Relaxed surfaces of Ti2FeSi2 (C2/m)

Miller indices refer to the conventional cell with roughly a = 9.4 Å, b = 3.8 Å, c = 8.9 Å, beta = 117.8°. A slab's termination, or an adsorbate's site, needn't be the most stable one. Unless it was free, the lattice is the bulk crystal's, which may come from another functional.

A (20-1) slab (12 Fe, 24 Si and 24 Ti atoms), relaxed in r2SCAN:
60
Lattice="3.7676 0 0 0 15.8722 0 0 0 26.9852" pbc="T T F"
Si 0 3.454 7.176
Si 1.884 11.39 7.176
Ti 1.884 5.343 7.481
Ti 0 13.279 7.481
Ti 0 0.935 7.824
Ti 1.884 8.871 7.824
Si 0 7.083 8.075
Si 1.884 15.019 8.075
Fe 1.884 2.954 8.416
Fe 0 10.89 8.416
Fe 0 4.944 8.996
Fe 1.884 12.88 8.996
Si 1.884 0.934 9.671
Si 0 8.87 9.671
Si 1.884 4.507 10.15
Ti 1.884 7.096 10.073
Si 0 12.443 10.15
Ti 0 15.032 10.073
Ti 0 2.548 10.303
Ti 1.884 10.484 10.303
Ti 0 5.108 11.994
Ti 1.884 13.044 11.994
Si 1.884 3.127 12.124
Si 0 11.063 12.124
Ti 1.884 0.568 12.275
Ti 0 8.504 12.275
Si 1.884 6.72 12.73
Si 0 14.656 12.73
Fe 0 2.689 13.197
Fe 1.884 10.625 13.197
Fe 1.884 4.666 13.788
Fe 0 12.602 13.788
Si 0 0.635 14.255
Si 1.884 8.571 14.255
Ti 0 6.787 14.71
Ti 1.884 14.723 14.71
Si 0 4.227 14.861
Si 1.884 12.163 14.861
Ti 1.884 2.246 14.991
Ti 0 10.182 14.991
Ti 1.884 4.806 16.682
Ti 0 12.742 16.682
Si 0 2.848 16.835
Si 1.884 10.784 16.835
Ti 0 0.258 16.912
Ti 1.884 8.194 16.912
Si 0 6.421 17.315
Si 1.884 14.357 17.315
Fe 1.884 2.41 17.989
Fe 0 10.346 17.989
Fe 0 4.401 18.569
Fe 1.884 12.337 18.569
Si 1.884 0.271 18.91
Si 0 8.207 18.91
Ti 1.884 6.42 19.161
Ti 0 14.356 19.161
Ti 0 2.012 19.504
Ti 1.884 9.948 19.504
Si 1.884 3.9 19.809
Si 0 11.836 19.809

A (11-3) slab (20 Fe, 40 Si and 40 Ti atoms), relaxed in r2SCAN:
100
Lattice="5.0412 0 0 -1.0828 23.86 0 0 0 25.8372" pbc="T T F"
Fe -0.077 9.874 7.388
Fe 1.902 21.804 7.388
Si 4.632 1.479 7.949
Si 1.57 13.409 7.949
Si 1.074 5.14 7.995
Si 3.053 17.07 7.995
Si 2.794 0.044 8.297
Ti 2.311 2.806 8.34
Ti 0.976 7.685 8.27
Si -0.268 11.974 8.297
Ti 4.29 14.736 8.34
Ti 2.956 19.615 8.27
Si 3.441 8.432 8.442
Ti 2.077 10.678 8.402
Si 0.379 20.362 8.442
Ti -0.985 22.608 8.402
Ti 3.579 5.849 8.691
Ti 0.517 17.779 8.691
Fe -0.018 3.347 9.104
Fe 1.961 15.277 9.104
Fe 1.103 0.777 9.55
Fe 3.082 12.707 9.55
Ti -0.429 10.218 10.295
Ti 1.55 22.148 10.295
Si 3.309 4.023 10.387
Si 4.672 7.602 10.398
Si 0.247 15.953 10.387
Si 1.61 19.532 10.398
Ti 3.769 1.366 10.605
Ti 0.972 5.391 10.59
Ti 0.707 13.296 10.605
Ti 2.951 17.321 10.59
Si 1.406 2.621 10.788
Si 3.385 14.551 10.788
Ti 2.157 8.469 10.879
Si 2.031 11.087 10.881
Ti -0.905 20.399 10.879
Si -1.031 23.017 10.881
Fe 3.633 5.886 11.525
Fe 0.571 17.816 11.525
Fe 4.764 3.388 11.979
Fe 1.702 15.318 11.979
Ti 1.187 0.889 12.676
Si 1.934 6.682 12.7
Si 3.354 10.195 12.659
Ti 3.167 12.819 12.676
Si 3.913 18.612 12.7
Si 0.292 22.125 12.659
Ti 2.394 3.964 12.939
Ti 4.626 7.966 12.899
Ti -0.668 15.894 12.939
Ti 1.564 19.896 12.899
Si 0.045 5.248 13.138
Si 2.025 17.178 13.138
Si 3.667 1.735 13.178
Ti 0.792 11.041 13.161
Si 0.605 13.665 13.178
Ti 2.771 22.971 13.161
Fe 2.256 8.542 13.859
Fe -0.806 20.472 13.859
Fe 3.388 6.044 14.312
Fe 0.326 17.974 14.312
Si 4.99 0.843 14.956
Ti 4.864 3.461 14.958
Si 0.574 9.309 15.049
Si 1.928 12.773 14.956
Ti 1.802 15.391 14.958
Si 2.553 21.239 15.049
Ti 1.008 6.539 15.248
Ti 3.251 10.564 15.233
Ti 2.987 18.469 15.248
Ti 0.189 22.494 15.233
Si 2.348 4.328 15.439
Si 3.712 7.907 15.45
Si -0.714 16.258 15.439
Si 0.65 19.837 15.45
Ti 2.408 1.712 15.542
Ti 4.387 13.642 15.542
Fe 0.876 11.153 16.288
Fe 2.856 23.083 16.288
Fe 1.997 8.583 16.733
Fe 3.976 20.513 16.733
Ti 3.441 6.081 17.146
Ti 0.379 18.011 17.146
Ti 4.943 1.252 17.435
Si 3.579 3.498 17.395
Ti 1.881 13.182 17.435
Si 0.517 15.428 17.395
Ti -0.331 9.124 17.497
Si 4.227 11.886 17.541
Ti 1.648 21.054 17.497
Si 1.165 23.816 17.541
Ti 1.003 4.245 17.567
Ti 2.982 16.175 17.567
Si 0.905 6.79 17.842
Si 2.884 18.72 17.842
Si 2.388 10.451 17.888
Si -0.674 22.381 17.888
Fe 2.056 2.056 18.45
Fe 4.035 13.986 18.45

A (001) slab (4 Fe, 8 Si and 8 Ti atoms, net moment 1.5 μB), relaxed in r2SCAN:
20
Lattice="3.7676 0 0 1.8838 4.676 0 0 0 29.0011" pbc="T T F"
Ti 1.884 1.603 7.522
Si 1.884 4.473 7.465
Ti 3.768 3.816 9.188
Fe 3.768 1.026 9.512
Si 1.884 2.081 9.972
Si 1.884 4.12 11.175
Fe 1.884 0.501 11.547
Ti 3.768 2.326 11.905
Si 1.884 1.695 13.533
Ti 1.884 4.379 13.726
Ti 3.768 2.271 15.275
Si 1.884 0.28 15.468
Ti 1.884 4.324 17.096
Fe 1.884 1.473 17.454
Si 3.768 2.53 17.826
Si 3.768 4.569 19.029
Fe 3.768 0.948 19.489
Ti 1.884 2.834 19.813
Ti 1.884 0.371 21.479
Si 3.768 2.177 21.536

A (31-1) slab (20 Fe, 40 Si and 40 Ti atoms), relaxed in r2SCAN:
100
Lattice="7.3351 0 0 3.532 15.9263 0 0 0 25.6001" pbc="T T F"
Si 4.723 4.435 7.191
Si 6.489 12.398 7.191
Fe 6.923 5.058 7.468
Fe 8.689 13.021 7.468
Si 5.265 0.906 7.652
Si 7.031 8.869 7.652
Ti 2.467 5.367 7.855
Ti 4.233 13.33 7.855
Si 0.983 3.274 8.157
Si 2.749 11.237 8.157
Ti 0.583 0.728 8.264
Ti 5.188 6.965 8.271
Ti 2.349 8.691 8.264
Ti 6.954 14.929 8.271
Fe 6.081 2.87 8.432
Fe 7.847 10.833 8.432
Ti 3.458 2.487 8.544
Si 7.926 6.91 8.511
Ti 5.224 10.45 8.544
Si 9.692 14.873 8.511
Fe 4.431 4.828 9.5
Fe 6.197 12.791 9.5
Ti 7.065 5.041 10.022
Ti 8.831 13.004 10.022
Si 2.494 0.653 10.055
Si 2.253 4.255 10.083
Si 4.26 8.617 10.055
Si 4.019 12.219 10.083
Ti 5.186 0.462 10.383
Ti 6.952 8.425 10.383
Ti 2.394 6.797 10.526
Ti 4.16 14.76 10.526
Si 5.418 3.014 10.612
Si 7.184 10.977 10.612
Ti 0.61 2.212 10.8
Ti 2.376 10.175 10.8
Si 5.169 6.582 10.909
Si 6.935 14.545 10.909
Fe 3.305 2.543 11.108
Fe 5.071 10.506 11.108
Fe 1.531 4.447 12.145
Fe 3.297 12.41 12.145
Si 6.962 0.406 12.37
Si 6.71 4.016 12.414
Ti 4.145 4.763 12.375
Si 8.728 8.369 12.37
Si 8.476 11.979 12.414
Ti 5.911 12.726 12.375
Ti 2.341 0.18 12.716
Ti 4.107 8.143 12.716
Ti 6.916 6.546 12.885
Ti 8.682 14.509 12.885
Ti 5.112 1.963 13.225
Si 2.548 2.71 13.186
Si 2.295 6.319 13.23
Ti 6.878 9.926 13.225
Si 4.314 10.673 13.186
Si 4.061 14.283 13.23
Fe 7.726 2.279 13.456
Fe 9.492 10.242 13.456
Fe 5.952 4.182 14.492
Fe 7.718 12.146 14.492
Si 4.088 0.144 14.691
Si 5.854 8.107 14.691
Ti 1.312 4.514 14.8
Ti 3.078 12.477 14.8
Si 3.839 3.711 14.989
Si 5.605 11.674 14.989
Ti 8.629 7.892 15.074
Ti 10.395 15.855 15.074
Ti 4.071 6.264 15.217
Ti 5.837 14.227 15.217
Si 7.004 2.47 15.517
Si 6.763 6.072 15.545
Si 8.77 10.433 15.517
Si 8.529 14.035 15.545
Ti 2.192 1.685 15.578
Ti 3.958 9.648 15.578
Fe 4.827 1.898 16.1
Fe 6.593 9.861 16.1
Ti 5.799 4.238 17.056
Si 3.097 7.779 17.089
Ti 7.565 12.202 17.056
Si 4.863 15.742 17.089
Fe 3.176 3.856 17.169
Fe 4.942 11.819 17.169
Ti 1.339 5.997 17.336
Ti 5.835 7.723 17.329
Ti 3.105 13.961 17.336
Ti 7.601 15.686 17.329
Si 0.939 3.452 17.444
Si 2.705 11.415 17.444
Ti 6.79 1.359 17.745
Ti 8.556 9.322 17.745
Si 3.992 5.82 17.948
Si 5.758 13.783 17.948
Fe 2.335 1.667 18.132
Fe 4.101 9.631 18.132
Si 4.534 2.291 18.409
Si 6.3 10.254 18.409

A (31-2) slab (20 Fe, 40 Si and 40 Ti atoms), relaxed in r2SCAN:
100
Lattice="7.3351 0 0 -2.2736 16.154 0 0 0 26.0462" pbc="T T F"
Si 4.713 4.384 7.375
Si 3.576 12.461 7.375
Fe -0.366 5.096 7.475
Fe -1.502 13.173 7.475
Ti 2.34 5.418 7.733
Ti 1.203 13.495 7.733
Ti 5.282 6.957 7.833
Ti 4.146 15.034 7.833
Si 0.587 7.309 7.866
Si -0.55 15.386 7.866
Si 0.992 3.512 8.662
Si -0.145 11.589 8.662
Si 5.432 1.101 8.803
Si 4.296 9.178 8.803
Fe 6.097 3.273 8.999
Fe 4.96 11.35 8.999
Ti 3.507 2.898 9.199
Ti 2.37 10.975 9.199
Ti 0.666 1.028 9.35
Ti -0.471 9.105 9.35
Fe 4.441 5.47 9.459
Fe 3.304 13.547 9.459
Ti 2.4 7.614 9.819
Ti 1.263 15.691 9.819
Ti -0.228 5.801 9.881
Ti -1.364 13.878 9.881
Si 2.278 5.044 10.172
Si 1.142 13.121 10.172
Si 5.152 7.519 10.365
Si 4.015 15.596 10.365
Si 5.423 4.019 11.042
Si 4.286 12.096 11.042
Si 2.499 1.564 11.142
Si 1.362 9.641 11.142
Ti 5.209 1.476 11.543
Ti 0.628 3.306 11.488
Ti 4.072 9.553 11.543
Ti -0.509 11.383 11.488
Fe 3.303 3.686 11.627
Fe 2.167 11.763 11.627
Fe 1.537 5.811 12.078
Fe 0.4 13.888 12.078
Ti -0.436 8.064 12.237
Ti -1.573 16.141 12.237
Ti 4.103 6.185 12.254
Ti 2.967 14.262 12.254
Si -0.618 5.518 12.477
Si -1.755 13.595 12.477
Si 2.269 7.937 12.555
Si 1.133 16.014 12.555
Si 6.988 2.021 13.491
Si 5.851 10.098 13.491
Si 2.54 4.44 13.569
Si 1.403 12.517 13.569
Ti 2.358 1.894 13.809
Ti 5.154 3.773 13.792
Ti 1.222 9.971 13.809
Ti 4.017 11.85 13.792
Fe 0.385 4.147 13.968
Fe -0.752 12.224 13.968
Fe 5.954 6.272 14.419
Fe 4.817 14.349 14.419
Ti 5.185 0.405 14.503
Ti 4.048 8.482 14.503
Ti 1.294 6.652 14.558
Ti 0.157 14.729 14.558
Si 0.56 0.317 14.904
Si -0.577 8.394 14.904
Si 3.834 5.939 15.004
Si 2.697 14.016 15.004
Si 4.105 2.439 15.681
Si 2.968 10.516 15.681
Si -0.356 4.914 15.875
Si -1.493 12.991 15.875
Ti 6.857 2.344 16.227
Ti 2.15 4.157 16.165
Ti 5.721 10.421 16.227
Ti 1.013 12.234 16.165
Fe 4.816 4.488 16.587
Fe 3.679 12.565 16.587
Ti 2.393 0.853 16.697
Ti 1.256 8.93 16.697
Ti 5.751 7.06 16.847
Ti 4.614 15.137 16.847
Fe 3.16 6.685 17.047
Fe 2.023 14.762 17.047
Si 4.961 0.78 17.243
Si 3.825 8.857 17.243
Si 0.93 6.445 17.384
Si -0.207 14.522 17.384
Si 1.335 2.649 18.18
Ti 3.975 3 18.214
Si 0.198 10.726 18.18
Ti 2.838 11.077 18.214
Ti -0.418 4.54 18.313
Ti -1.555 12.617 18.313
Fe 2.288 4.861 18.571
Fe 1.151 12.938 18.571
Si 4.545 5.574 18.671
Si 3.408 13.651 18.671

A (111) slab (16 Fe, 32 Si and 32 Ti atoms), relaxed in r2SCAN:
80
Lattice="5.0412 0 0 0.098 18.7955 0 0 0 25.9477" pbc="T T F"
Fe 4.92 3.036 7.54
Si 2.545 3.264 7.461
Fe 2.448 12.434 7.54
Si 0.073 12.662 7.461
Ti 2.408 0.656 8.207
Si 1.134 5.362 8.222
Ti 4.977 10.054 8.207
Si 3.703 14.76 8.222
Ti 2.313 7.725 8.402
Ti 4.882 17.122 8.402
Si 4.833 7.397 8.714
Si 2.362 16.795 8.714
Si 0.034 0.818 9.039
Si 2.604 10.216 9.039
Ti 3.552 5.072 9.239
Ti 1.08 14.469 9.239
Ti 1.111 3.219 9.541
Ti 3.681 12.617 9.541
Fe 3.56 2.45 9.598
Fe 1.089 11.847 9.598
Fe 0.997 8.938 10.147
Fe 3.566 18.336 10.147
Si 1.954 1.187 10.7
Si 4.523 10.584 10.7
Ti 0.94 5.966 10.868
Ti 3.509 15.364 10.868
Ti 3.584 8.066 10.957
Ti 1.112 17.464 10.957
Si 4.621 3.751 11.324
Si 2.15 13.149 11.324
Si 3.379 5.675 11.846
Si 0.908 15.073 11.846
Ti 4.627 1.263 11.867
Ti 2.156 10.661 11.867
Ti 2.134 3.338 12.131
Ti 4.703 12.736 12.131
Si 1.231 8.105 12.284
Si 3.801 17.503 12.284
Fe 2.251 0.393 12.71
Fe 4.821 9.79 12.71
Fe 4.523 7.118 13.238
Fe 2.052 16.516 13.237
Si 3.072 8.804 13.664
Si 0.6 18.202 13.664
Ti 4.64 4.173 13.817
Ti 2.169 13.571 13.817
Si 3.395 1.836 14.102
Ti 2.147 6.248 14.081
Si 0.923 11.234 14.102
Ti 4.717 15.646 14.081
Si 2.153 3.76 14.623
Si 4.722 13.158 14.624
Ti 0.719 8.843 14.991
Ti 3.288 18.24 14.991
Ti 0.793 1.545 15.079
Ti 3.363 10.943 15.079
Si 4.821 6.325 15.247
Si 2.349 15.722 15.247
Fe 3.306 7.971 15.801
Fe 0.834 17.369 15.801
Fe 3.214 5.062 16.349
Fe 0.742 14.459 16.349
Ti 0.622 4.292 16.407
Ti 3.191 13.69 16.406
Ti 3.223 2.439 16.708
Ti 0.751 11.837 16.708
Si 1.699 6.693 16.909
Si 4.269 16.091 16.909
Si 1.941 0.114 17.234
Si 4.51 9.512 17.234
Ti 1.99 9.184 17.546
Ti 4.559 18.582 17.546
Si 0.599 2.149 17.726
Ti 4.367 6.855 17.741
Si 3.169 11.546 17.726
Ti 1.895 16.253 17.741
Fe 1.854 4.475 18.407
Fe 4.424 13.873 18.407
Si 4.229 4.247 18.487
Si 1.758 13.645 18.487

A (112) slab (20 Fe, 40 Si and 40 Ti atoms), relaxed in r2SCAN:
100
Lattice="5.0412 0 0 -2.1273 23.3135 0 0 0 25.6543" pbc="T T F"
Si 1.548 1.9 7.204
Si 0.484 13.557 7.204
Si 2.532 6.808 7.556
Si 1.468 18.464 7.556
Fe 4.847 0.628 7.913
Ti 2.402 4.339 7.895
Fe 3.783 12.285 7.913
Ti 1.338 15.996 7.895
Fe 0.015 3.493 8.099
Ti 3.677 9.045 8.089
Fe -1.048 15.15 8.099
Ti 2.613 20.701 8.089
Ti -0.147 6.179 8.481
Si 1.161 8.525 8.499
Ti 1.306 11.183 8.539
Ti -1.21 17.836 8.481
Si 0.097 20.182 8.499
Ti 0.243 22.84 8.539
Si 3.314 2.109 8.749
Si 2.251 13.766 8.749
Si 4.006 10.935 9.705
Si 2.942 22.591 9.705
Ti 0.959 1.819 9.996
Si 1.114 4.38 10.03
Ti -0.104 13.475 9.996
Si 0.05 16.036 10.03
Ti 2.371 6.659 10.21
Ti 1.307 18.316 10.21
Fe 2.283 9.659 10.3
Fe 1.219 21.316 10.3
Fe 3.62 0.817 10.516
Fe 2.556 12.474 10.516
Ti 3.588 3.777 10.748
Ti 2.524 15.433 10.748
Ti -0.058 8.629 10.815
Ti -1.122 20.286 10.815
Si -0.189 6.075 11.057
Si -1.253 17.732 11.057
Si 0.847 11.23 11.159
Si -0.217 22.887 11.159
Si 2.621 8.364 12.099
Si 1.558 20.021 12.099
Si 4.745 1.826 12.277
Si 3.681 13.483 12.277
Ti 3.553 10.902 12.395
Ti 2.489 22.559 12.395
Ti 0.951 4.111 12.59
Ti -0.112 15.767 12.59
Fe 0.923 7.127 12.777
Fe -0.141 18.784 12.777
Fe 1.155 9.896 12.877
Fe 0.091 21.552 12.877
Ti 2.189 1.255 13.065
Ti 1.126 12.912 13.065
Ti 3.565 6.121 13.259
Ti 2.502 17.777 13.259
Si 3.437 3.54 13.377
Si 2.373 15.196 13.377
Si -0.544 8.658 13.555
Si -1.608 20.315 13.555
Si 1.231 5.792 14.496
Si 0.167 17.449 14.496
Si 2.266 10.947 14.597
Si 1.203 22.604 14.597
Ti 2.136 8.393 14.839
Ti 1.072 20.05 14.839
Ti 4.594 1.589 14.907
Ti 3.531 13.246 14.907
Fe 4.562 4.549 15.139
Fe 3.499 16.205 15.139
Fe -0.206 7.363 15.355
Ti -0.294 10.363 15.445
Fe -1.27 19.02 15.355
Ti -1.357 22.02 15.445
Si 2.027 0.986 15.624
Si 0.964 12.643 15.624
Ti 2.182 3.547 15.658
Ti 1.118 15.204 15.658
Si 3.113 6.088 15.949
Si 2.049 17.745 15.949
Si -0.173 3.257 16.905
Si -1.237 14.913 16.905
Ti 0.771 5.84 17.115
Ti -0.293 17.496 17.115
Si 0.916 8.498 17.155
Ti 2.224 10.843 17.173
Si -0.147 20.154 17.155
Ti 1.16 22.5 17.173
Fe 3.126 1.873 17.556
Ti 3.441 7.978 17.565
Fe 2.062 13.529 17.556
Ti 2.378 19.635 17.565
Fe 3.335 4.738 17.741
Fe 2.271 16.394 17.741
Ti 0.739 1.027 17.76
Ti -0.324 12.684 17.76
Si -0.455 10.215 18.098
Si -1.518 21.872 18.098
Si 1.593 3.466 18.451
Si 0.529 15.122 18.451

A (31-3) slab (20 Fe, 40 Si and 40 Ti atoms), relaxed in r2SCAN:
100
Lattice="7.3351 0 0 -0.7441 17.7315 0 0 0 24.3537" pbc="T T F"
Si 0.99 3.467 7.307
Si 4.286 12.333 7.307
Fe 4.444 5.587 7.615
Fe 0.404 14.453 7.615
Ti 2.577 7.748 7.664
Si 5.167 7.874 7.69
Ti 5.872 16.614 7.664
Si 1.127 16.739 7.69
Fe 6.163 3.337 7.831
Fe 2.123 12.202 7.831
Ti 6.953 5.914 7.949
Ti 2.913 14.78 7.949
Si 5.446 1.172 8.047
Si 1.407 10.037 8.047
Ti 3.528 3.001 8.071
Si 2.202 5.298 8.053
Ti 6.824 11.866 8.071
Si 5.498 14.164 8.053
Ti 0.732 1.188 8.579
Ti 4.027 10.054 8.579
Si 5.397 4.6 9.535
Ti 6.893 8.811 9.489
Si 1.357 13.466 9.535
Ti 2.853 17.677 9.489
Fe 1.526 6.601 9.812
Fe 4.821 15.467 9.812
Fe 3.242 4.408 10.032
Ti 4.149 7.01 9.992
Si 2.26 8.83 9.982
Fe 6.537 13.274 10.032
Ti 0.109 15.876 9.992
Si 5.555 17.696 9.982
Ti 0.68 4.049 10.055
Ti 3.976 12.915 10.055
Si 2.49 2.202 10.217
Si 5.785 11.068 10.217
Si 6.716 6.435 10.45
Si 2.676 15.3 10.45
Ti 5.221 2.252 10.6
Ti 1.181 11.118 10.6
Ti 0.698 1.01 11.679
Si 2.518 5.692 11.719
Ti 3.993 9.876 11.679
Si 5.813 14.558 11.719
Si 3.428 0.984 12.036
Si 6.724 9.85 12.036
Fe 5.98 7.679 12.115
Fe 1.941 16.544 12.115
Ti 5.095 5.109 12.176
Fe 0.374 5.503 12.238
Ti 1.259 8.072 12.178
Ti 1.056 13.975 12.176
Fe 3.669 14.369 12.238
Ti 4.555 16.938 12.178
Si 6.965 3.331 12.318
Si 2.926 12.197 12.318
Si 3.837 7.489 12.634
Si -0.203 16.355 12.634
Ti 2.361 3.306 12.674
Ti 5.656 12.172 12.674
Ti 5.173 2.064 13.754
Ti 1.134 10.93 13.754
Si 6.973 6.747 13.903
Si 2.934 15.613 13.903
Si 0.569 2.114 14.136
Si 3.865 10.98 14.136
Ti 2.379 0.267 14.298
Fe 3.113 8.773 14.322
Ti 5.674 9.132 14.298
Fe 6.408 17.639 14.322
Si 4.095 4.351 14.371
Ti 2.206 6.172 14.362
Si 0.055 13.217 14.371
Ti 5.501 15.038 14.362
Fe 4.829 6.581 14.542
Fe 0.789 15.447 14.542
Si 0.958 8.582 14.819
Si 4.253 17.448 14.819
Ti 6.796 4.37 14.864
Ti 2.757 13.236 14.864
Ti 2.327 3.128 15.775
Ti 5.623 11.993 15.775
Ti 6.866 1.315 16.283
Si 4.948 3.144 16.307
Si 4.152 7.884 16.301
Ti 2.826 10.181 16.283
Si 0.908 12.01 16.307
Si 0.113 16.75 16.301
Ti 6.737 7.268 16.404
Ti 2.697 16.134 16.404
Fe 4.231 0.979 16.523
Fe 0.192 9.845 16.523
Si 1.187 5.308 16.663
Ti 3.778 5.434 16.69
Fe 1.911 7.595 16.738
Si 4.483 14.174 16.663
Ti -0.262 14.299 16.69
Fe 5.206 16.46 16.738
Si 2.069 0.849 17.047
Si 5.364 9.715 17.047

A (11-1) slab (16 Fe, 32 Si and 32 Ti atoms), relaxed in r2SCAN:
80
Lattice="5.0412 0 0 -0.4924 16.3058 0 0 0 27.304" pbc="T T F"
Si 0.829 7.308 7.517
Si 0.582 15.461 7.517
Ti 3.826 2.369 7.654
Fe 0.127 5.067 7.67
Ti 3.58 10.522 7.654
Fe -0.119 13.22 7.67
Si 1.353 3.094 7.826
Si 1.107 11.247 7.826
Si 2.977 4.724 8.443
Si 2.73 12.877 8.443
Ti 3.461 7.265 8.574
Ti 3.215 15.418 8.574
Ti 1.164 0.954 9.178
Ti 0.918 9.107 9.178
Fe 4.764 3.392 9.531
Fe 4.518 11.544 9.531
Ti 0.995 5.97 9.799
Ti 0.749 14.123 9.799
Si 3.648 1.33 9.911
Si 3.401 9.483 9.911
Fe 3.507 5.679 10.514
Fe 3.261 13.832 10.514
Ti 2.313 3.302 10.817
Ti 2.067 11.455 10.817
Si 4.645 7.745 10.905
Si 4.399 15.898 10.905
Si -0.014 4.271 11.624
Si -0.26 12.424 11.624
Ti 2.101 8.136 11.735
Ti 1.855 16.289 11.735
Si 1.946 5.606 12.172
Si 1.7 13.759 12.172
Ti 4.829 1.762 12.314
Ti 4.583 9.915 12.314
Fe 3.395 4.149 13.123
Ti 4.632 6.551 13.105
Fe 3.149 12.302 13.123
Ti 4.386 14.704 13.105
Si 2.279 2.134 13.162
Si 2.033 10.287 13.162
Si 3.579 0.35 14.142
Si 3.333 8.503 14.142
Ti 0.98 4.086 14.199
Fe 2.217 6.488 14.181
Ti 0.734 12.239 14.199
Fe 1.971 14.64 14.181
Ti 1.029 0.722 14.99
Ti 0.783 8.875 14.99
Si 3.666 5.031 15.132
Si 3.42 13.184 15.132
Ti 3.511 2.501 15.569
Ti 3.265 10.654 15.569
Si 0.585 6.366 15.68
Si 0.339 14.519 15.68
Si 0.967 2.892 16.399
Si 0.721 11.045 16.399
Ti 3.299 7.335 16.487
Ti 3.053 15.488 16.487
Fe 2.106 4.958 16.79
Fe 1.859 13.11 16.79
Si 2.211 1.154 17.393
Si 1.965 9.307 17.393
Ti 4.617 4.667 17.505
Ti 4.371 12.82 17.505
Fe 0.849 7.245 17.773
Fe 0.603 15.398 17.773
Ti 4.695 1.53 18.126
Ti 4.448 9.683 18.126
Ti 2.152 3.372 18.73
Ti 1.905 11.525 18.73
Si 2.636 5.913 18.861
Si 2.39 14.066 18.861
Si 4.259 7.543 19.478
Si 4.013 15.696 19.478
Fe 0.445 5.57 19.634
Fe 0.198 13.722 19.634
Ti 2.033 0.115 19.65
Ti 1.787 8.268 19.65
Si 4.784 3.329 19.787
Si 4.538 11.482 19.787

A (101) slab (20 Fe, 40 Si and 40 Ti atoms), relaxed in r2SCAN:
100
Lattice="3.7676 0 0 0 31.3636 0 0 0 25.6525" pbc="T T F"
Fe 0 2.841 7.355
Fe 0 18.523 7.355
Si 1.884 7.384 7.505
Si 1.884 23.066 7.505
Si 0 0.578 7.72
Si 0 16.26 7.72
Ti 1.884 14.577 7.959
Ti 1.884 30.259 7.959
Si 1.884 3.784 8.127
Si 1.884 19.466 8.127
Ti 1.884 11.278 8.152
Ti 1.884 26.96 8.152
Ti 0 8.87 8.356
Ti 0 24.551 8.356
Ti 0 5.752 8.483
Ti 0 21.434 8.483
Fe 1.884 1.443 8.729
Fe 1.884 17.125 8.729
Si 0 13.126 8.767
Si 0 28.807 8.767
Fe 1.884 6.986 9.765
Si 0 11.015 9.844
Fe 1.884 22.667 9.765
Si 0 26.697 9.844
Ti 0 2.902 9.954
Ti 0 18.584 9.954
Ti 0 15.394 10.241
Ti 0 31.076 10.241
Si 1.884 4.796 10.299
Si 1.884 20.477 10.299
Si 0 7.733 10.63
Ti 1.884 12.83 10.603
Si 0 23.415 10.63
Ti 1.884 28.511 10.603
Ti 1.884 9.644 10.867
Ti 1.884 25.326 10.867
Si 1.884 1.571 11.138
Si 1.884 17.253 11.138
Fe 0 5.54 11.219
Fe 0 21.222 11.219
Fe 0 11.03 12.11
Si 1.884 15.068 12.112
Fe 0 26.712 12.11
Si 1.884 30.75 12.112
Ti 1.884 6.952 12.443
Ti 1.884 22.634 12.443
Ti 1.884 3.766 12.679
Si 0 8.855 12.723
Ti 1.884 19.447 12.679
Si 0 24.536 12.723
Si 1.884 11.785 12.929
Si 1.884 27.466 12.929
Ti 0 1.192 12.974
Ti 0 16.874 12.974
Ti 0 13.687 13.21
Ti 0 29.369 13.21
Si 0 5.572 13.54
Fe 1.884 9.609 13.542
Si 0 21.253 13.54
Fe 1.884 25.291 13.542
Fe 1.884 15.099 14.434
Fe 1.884 30.781 14.434
Si 0 3.387 14.514
Si 0 19.068 14.514
Ti 0 10.995 14.786
Ti 0 26.677 14.786
Ti 0 7.81 15.05
Si 1.884 12.906 15.022
Ti 0 23.491 15.05
Si 1.884 28.588 15.022
Si 0 0.162 15.354
Ti 1.884 5.245 15.411
Si 0 15.844 15.354
Ti 1.884 20.927 15.411
Ti 1.884 2.055 15.699
Ti 1.884 17.737 15.699
Si 1.884 9.624 15.809
Si 1.884 25.306 15.809
Fe 0 13.654 15.888
Fe 0 29.335 15.888
Fe 0 3.514 16.923
Si 1.884 7.514 16.885
Fe 0 19.196 16.923
Si 1.884 23.196 16.885
Ti 1.884 14.887 17.17
Ti 1.884 30.569 17.17
Ti 1.884 11.77 17.297
Ti 1.884 27.451 17.297
Si 0 1.173 17.525
Ti 0 9.361 17.5
Si 0 16.855 17.525
Ti 0 25.043 17.5
Ti 0 6.063 17.693
Ti 0 21.744 17.693
Si 1.884 4.38 17.932
Si 1.884 20.061 17.932
Si 0 13.255 18.147
Si 0 28.937 18.147
Fe 1.884 2.116 18.297
Fe 1.884 17.798 18.297
